Relaxed surfaces of Sc6BaLaAu8Ge8 (P3)

Miller indices refer to the conventional cell with roughly a = 7.6 Å, c = 29.2 Å. A slab's termination, or an adsorbate's site, needn't be the most stable one. Unless it was free, the lattice is the bulk crystal's, which may come from another functional.

A (0001) slab (24 Au, 3 Ba, 24 Ge, 3 La and 18 Sc atoms), relaxed in r2SCAN with the first 45 atoms held:
72
Lattice="7.5765 0 0 -3.7883 6.5615 0 0 0 43.4016" pbc="T T F"
Sc 3.788 2.187 13.149
Sc 0 4.374 13.143
Sc 0 0 13.158
Au 2.555 0.004 14.451
Au 6.295 2.211 14.451
Au 2.514 4.347 14.451
Ge 1.191 2.121 15.152
Ge -2.547 4.47 15.152
Ge 1.356 6.532 15.152
Sc 0 0 16.704
Ba 3.788 2.187 16.913
La 0 4.374 16.871
Au 1.203 2.132 18.927
Au -2.543 4.454 18.927
Au 1.341 6.537 18.927
Ge 2.563 0.009 19.27
Ge 6.288 2.215 19.27
Ge 2.514 4.338 19.27
Sc 0 0 20.648
Sc 3.788 2.187 20.702
Sc 0 4.374 20.7
Au -1.26 2.185 22.029
Au 2.526 4.378 22.029
Au -1.266 6.56 22.029
Ge 5.051 -0.001 22.744
Ge 1.262 2.187 22.744
Ge -2.525 4.375 22.744
Sc 0 0 24.179
Sc 3.788 2.187 24.159
Sc 0 4.374 24.165
Au 1.276 2.217 25.462
Au -2.506 4.348 25.462
Au 1.231 6.558 25.462
Ge 2.428 0.029 26.161
Ge 6.337 2.088 26.161
Ge 2.599 4.444 26.161
Sc 0 0 27.758
La 3.788 2.187 27.892
Ba 0 4.374 27.928
Au 2.449 0.026 29.936
Au 6.33 2.107 29.936
Au 2.587 4.428 29.936
Ge 1.272 2.223 30.28
Ge -2.499 4.349 30.28
Ge 1.227 6.551 30.28
Au 2.525 0 8.063
Au -1.263 2.187 8.063
Au 2.526 4.374 8.063
Ge 5.051 0 8.219
Ge 1.263 2.187 8.219
Ge -2.526 4.374 8.219
Sc 0 0 9.621
Sc 3.788 2.187 9.617
Sc 0 4.374 9.617
Au 1.262 2.188 10.986
Au -2.524 4.375 10.986
Au 1.262 6.56 10.986
Ge 2.525 0.002 11.73
Ge 6.312 2.186 11.73
Ge 2.527 4.374 11.73
Sc 0 0 31.597
Sc 3.788 2.187 31.689
Sc 0 4.374 31.742
Au 5.059 0.006 33.06
Au 1.264 2.177 33.06
Au 5.042 4.378 33.06
Ge -1.248 2.199 33.795
Ge 2.508 4.381 33.795
Ge -1.26 6.543 33.795
Sc 0 0 34.822
La 3.788 2.187 35.31
Ba 0 4.374 35.802

A (0001) slab (24 Au, 3 Ba, 24 Ge, 3 La and 18 Sc atoms), relaxed in r2SCAN with the first 45 atoms held:
72
Lattice="7.5765 0 0 -3.7883 6.5615 0 0 0 43.3868" pbc="T T F"
Sc 3.788 2.187 13.133
Sc 0 4.374 13.139
Sc 0 0 13.152
Au 1.276 2.217 14.436
Au -2.506 4.348 14.436
Au 1.231 6.558 14.436
Ge 2.428 0.029 15.134
Ge 6.337 2.088 15.134
Ge 2.599 4.444 15.134
Sc 0 0 16.731
La 3.788 2.187 16.865
Ba 0 4.374 16.902
Au 2.449 0.026 18.91
Au 6.33 2.107 18.91
Au 2.587 4.428 18.91
Ge 1.272 2.223 19.254
Ge -2.499 4.349 19.254
Ge 1.227 6.551 19.254
Sc 0 0 20.676
Sc 3.788 2.187 20.708
Sc 0 4.374 20.715
Au 1.273 2.211 22.021
Au -2.51 4.354 22.021
Au 1.237 6.559 22.021
Ge 2.433 0.028 22.719
Ge 6.336 2.093 22.719
Ge 2.596 4.441 22.719
Sc 0 0 24.284
La 3.788 2.187 24.438
Ba 0 4.374 24.475
Au 2.442 0.024 26.474
Au 6.334 2.103 26.474
Au 2.588 4.434 26.474
Ge 1.275 2.226 26.834
Ge -2.498 4.344 26.834
Ge 1.222 6.553 26.834
Sc 0 0 28.206
Sc 3.788 2.187 28.26
Sc 0 4.374 28.262
Au 5.055 0.001 29.592
Au 1.262 2.183 29.592
Au 5.048 4.378 29.592
Ge 2.526 0.001 30.305
Ge -1.263 2.187 30.305
Ge 2.526 4.374 30.305
Au 5.051 0 8.048
Au 1.262 2.187 8.048
Au -2.525 4.375 8.048
Ge 2.525 0 8.204
Ge -1.263 2.187 8.204
Ge 2.526 4.374 8.204
Sc 0 0 9.608
Sc 3.788 2.187 9.603
Sc 0 4.374 9.603
Au 2.526 0.001 10.968
Au 6.312 2.187 10.968
Au 2.526 4.373 10.968
Ge 1.261 2.187 11.714
Ge -2.524 4.376 11.714
Ge 1.264 6.56 11.714
Sc 0 0 31.63
Sc 3.788 2.187 31.728
Sc 0 4.374 31.672
Au -1.256 2.188 33.037
Au 2.522 4.38 33.037
Au -1.266 6.556 33.037
Ge 5.048 0.022 33.777
Ge 1.283 2.179 33.777
Ge 5.034 4.361 33.777
Sc 0 0 34.804
La 0 4.374 35.293
Ba 3.788 2.187 35.807
